Relaxed structures from a DFT study of the gas-phase reaction Hf(N(CH3)2)4 + Si(NH2)4 → Hf(NHSi(NH2)3)(N(CH3)2)3 + HN(CH3)2; second reactant: a molecular model of an amino group, surface modeled: silicon nitride

They can include metastable forms and fragments. Learned potentials proposed many of the starting structures.

The products' complex (8 C, 32 H, 1 Hf, 8 N and 1 Si atoms, singlet), relaxed in ωB97X-D3(BJ):
50
pbc="F F F"
Hf 0.093 0.188 0.009
C 0.039 2.329 2.344
H -0.146 1.4 2.908
H 0.941 2.79 2.797
H -0.805 3.023 2.55
N 0.224 2.065 0.936
C 0.666 3.259 0.245
H 1.571 3.695 0.718
H -0.108 4.056 0.235
H 0.928 3.031 -0.799
C -1.483 1.475 -2.175
H -1.218 1.47 -3.254
H -2.528 1.844 -2.099
H -0.844 2.232 -1.692
N -1.307 0.174 -1.562
C -2.134 -0.805 -2.214
H -1.985 -1.808 -1.786
H -3.219 -0.572 -2.133
H -1.917 -0.881 -3.302
C 1.873 0.149 -2.618
H 2.17 1.052 -3.191
H 0.903 -0.192 -3.011
H 2.631 -0.632 -2.851
N 1.773 0.409 -1.201
C 3.017 0.903 -0.651
H 2.916 1.086 0.43
H 3.332 1.856 -1.125
H 3.858 0.189 -0.79
C -2.954 0.86 1.118
H -2.505 1.862 1.12
H -3.336 0.663 0.107
H -3.793 0.824 1.837
N -1.918 -0.132 1.427
C -2.448 -1.496 1.451
H -1.655 -2.187 1.771
H -2.781 -1.77 0.439
H -3.309 -1.599 2.135
N 1.137 -3.749 1.912
H 1.45 -4.678 1.687
H 0.667 -3.684 2.798
Si 1.381 -2.378 0.916
N 2.881 -2.649 0.114
H 3.18 -1.939 -0.541
H 3.663 -2.98 0.658
N 0.202 -2.209 -0.419
H 0.564 -2.402 -1.345
H -0.645 -2.748 -0.297
N 0.973 -0.928 1.655
H -1.522 0.065 2.34
H 1.527 -0.53 2.399

The reactants' complex (8 C, 32 H, 1 Hf, 8 N and 1 Si atoms, singlet), relaxed in ωB97X-D3(BJ):
50
pbc="F F F"
Hf 0.222 -0.139 -0.47
C -2.186 -1.608 -1.959
H -2.54 -0.568 -2.037
H -2.146 -2.014 -2.99
H -2.969 -2.18 -1.417
N -0.905 -1.675 -1.299
C -0.443 -3.043 -1.177
H -0.36 -3.543 -2.163
H -1.129 -3.664 -0.56
H 0.553 -3.075 -0.706
C 2.494 -1.143 -2.016
H 1.631 -0.957 -2.682
H 3.339 -0.54 -2.406
H 2.766 -2.213 -2.132
N 2.164 -0.805 -0.645
C 3.256 -1.031 0.266
H 3.581 -2.093 0.273
H 2.971 -0.764 1.296
H 4.151 -0.43 0
C 1.298 2.235 -2.082
H 1.193 3.288 -1.745
H 2.174 1.806 -1.57
H 1.529 2.267 -3.167
N 0.112 1.451 -1.802
C -1.042 1.976 -2.493
H -0.915 1.952 -3.595
H -1.946 1.392 -2.259
H -1.254 3.031 -2.216
C -2.588 -0.209 1.166
H -3.189 0.077 2.05
H -2.344 -1.273 1.261
H -3.239 -0.112 0.281
N -1.391 0.626 1.027
C -1.858 2.001 0.826
H -1.033 2.693 0.617
H -2.543 2.06 -0.036
H -2.405 2.384 1.708
N 0.163 -1.255 1.673
H 0.978 -1.769 1.978
H -0.632 -1.875 1.638
Si 0.024 0.374 2.421
N -1.066 0.922 3.633
H -2.017 1.207 3.48
H -0.787 0.976 4.597
N 1.017 1.336 1.27
H 0.731 2.265 1.001
H 2.002 1.338 1.494
N 1.441 0.074 3.498
H 1.314 -0.64 4.206
H 1.824 0.89 3.962
